Relaxed crystal structures

YbSn (P4/mmm), relaxed in r2SCAN:
{"group": "P4/mmm", "cell": {"a": 3.461, "c": 4.408}, "sites": [["Yb", "1a", 0, 0, 0], ["Sn", "1d", 0.5, 0.5, 0.5]]}

Li2YbSn (Fm-3m), relaxed in r2SCAN:
{"group": "Fm-3m", "cell": {"a": 6.85}, "sites": [["Sn", "4a", 0, 0, 0], ["Yb", "4b", 0.5, 0.5, 0.5], ["Li", "8c", 0.25, 0.25, 0.25]]}

YbMgSn (Pnma), relaxed in r2SCAN:
{"group": "Pnma", "cell": {"a": 7.65, "b": 4.665, "c": 8.738}, "sites": [["Yb", "4c", 0.0201, 0.25, 0.689], ["Mg", "4c", 0.1483, 0.25, 0.065], ["Sn", "4c", 0.2607, 0.25, 0.3875]]}

LiYbSn (P-6m2), relaxed in r2SCAN:
{"group": "P-6m2", "cell": {"a": 4.823, "c": 10.63}, "sites": [["Li", "1a", 0, 0, 0], ["Li", "2h", "1/3", "2/3", 0.3039], ["Yb", "1f", "2/3", "1/3", 0.5], ["Yb", "2i", "2/3", "1/3", 0.167], ["Sn", "1c", "1/3", "2/3", 0], ["Sn", "2g", 0, 0, 0.3492]]}

Li2Yb3MgSn3 (P-6m2), relaxed in r2SCAN:
{"group": "P-6m2", "cell": {"a": 4.868, "c": 10.624}, "sites": [["Mg", "1a", 0, 0, 0], ["Li", "2h", "1/3", "2/3", 0.3084], ["Yb", "1f", "2/3", "1/3", 0.5], ["Yb", "2i", "2/3", "1/3", 0.1742], ["Sn", "1c", "1/3", "2/3", 0], ["Sn", "2g", 0, 0, 0.3414]]}

LiYbSn (P63/mmc), relaxed in r2SCAN:
{"group": "P6_3/mmc", "cell": {"a": 4.796, "c": 7.147}, "sites": [["Li", "2c", "1/3", "2/3", 0.25], ["Yb", "2a", 0, 0, 0], ["Sn", "2d", "1/3", "2/3", 0.75]]}

LiYbSn (P-6m2), no spin, relaxed in r2SCAN:
{"group": "P-6m2", "cell": {"a": 4.816, "c": 3.589}, "sites": [["Li", "1f", "2/3", "1/3", 0.5], ["Yb", "1a", 0, 0, 0], ["Sn", "1d", "1/3", "2/3", 0.5]]}

LiYb2MgSn2 (P-6m2), relaxed in r2SCAN:
{"group": "P-6m2", "cell": {"a": 4.816, "c": 7.35}, "sites": [["Mg", "1c", "1/3", "2/3", 0], ["Sn", "1e", "2/3", "1/3", 0], ["Li", "1f", "2/3", "1/3", 0.5], ["Sn", "1d", "1/3", "2/3", 0.5], ["Yb", "2g", 0, 0, 0.2607]]}

LiYb2AlSn2 (P-6m2), relaxed in r2SCAN:
{"group": "P-6m2", "cell": {"a": 4.738, "c": 7.169}, "sites": [["Al", "1c", "1/3", "2/3", 0], ["Sn", "1e", "2/3", "1/3", 0], ["Li", "1f", "2/3", "1/3", 0.5], ["Sn", "1d", "1/3", "2/3", 0.5], ["Yb", "2g", 0, 0, 0.258]]}

LiYb2ZnSn2 (P-6m2), relaxed in r2SCAN:
{"group": "P-6m2", "cell": {"a": 4.639, "c": 7.507}, "sites": [["Zn", "1c", "1/3", "2/3", 0], ["Sn", "1e", "2/3", "1/3", 0], ["Li", "1f", "2/3", "1/3", 0.5], ["Sn", "1d", "1/3", "2/3", 0.5], ["Yb", "2g", 0, 0, 0.258]]}

Li2Yb3ZnSn3 (P-6m2), relaxed in r2SCAN:
{"group": "P-6m2", "cell": {"a": 4.759, "c": 10.698}, "sites": [["Zn", "1a", 0, 0, 0], ["Li", "2h", "1/3", "2/3", 0.3126], ["Yb", "1f", "2/3", "1/3", 0.5], ["Yb", "2i", "2/3", "1/3", 0.1705], ["Sn", "1c", "1/3", "2/3", 0], ["Sn", "2g", 0, 0, 0.3446]]}

YbMgSn (P63mc), relaxed in r2SCAN:
{"group": "P6_3mc", "cell": {"a": 4.888, "c": 7.372}, "sites": [["Yb", "2a", 0, 0, 0], ["Mg", "2b", "1/3", "2/3", 0.7843], ["Sn", "2b", "1/3", "2/3", 0.2182]]}
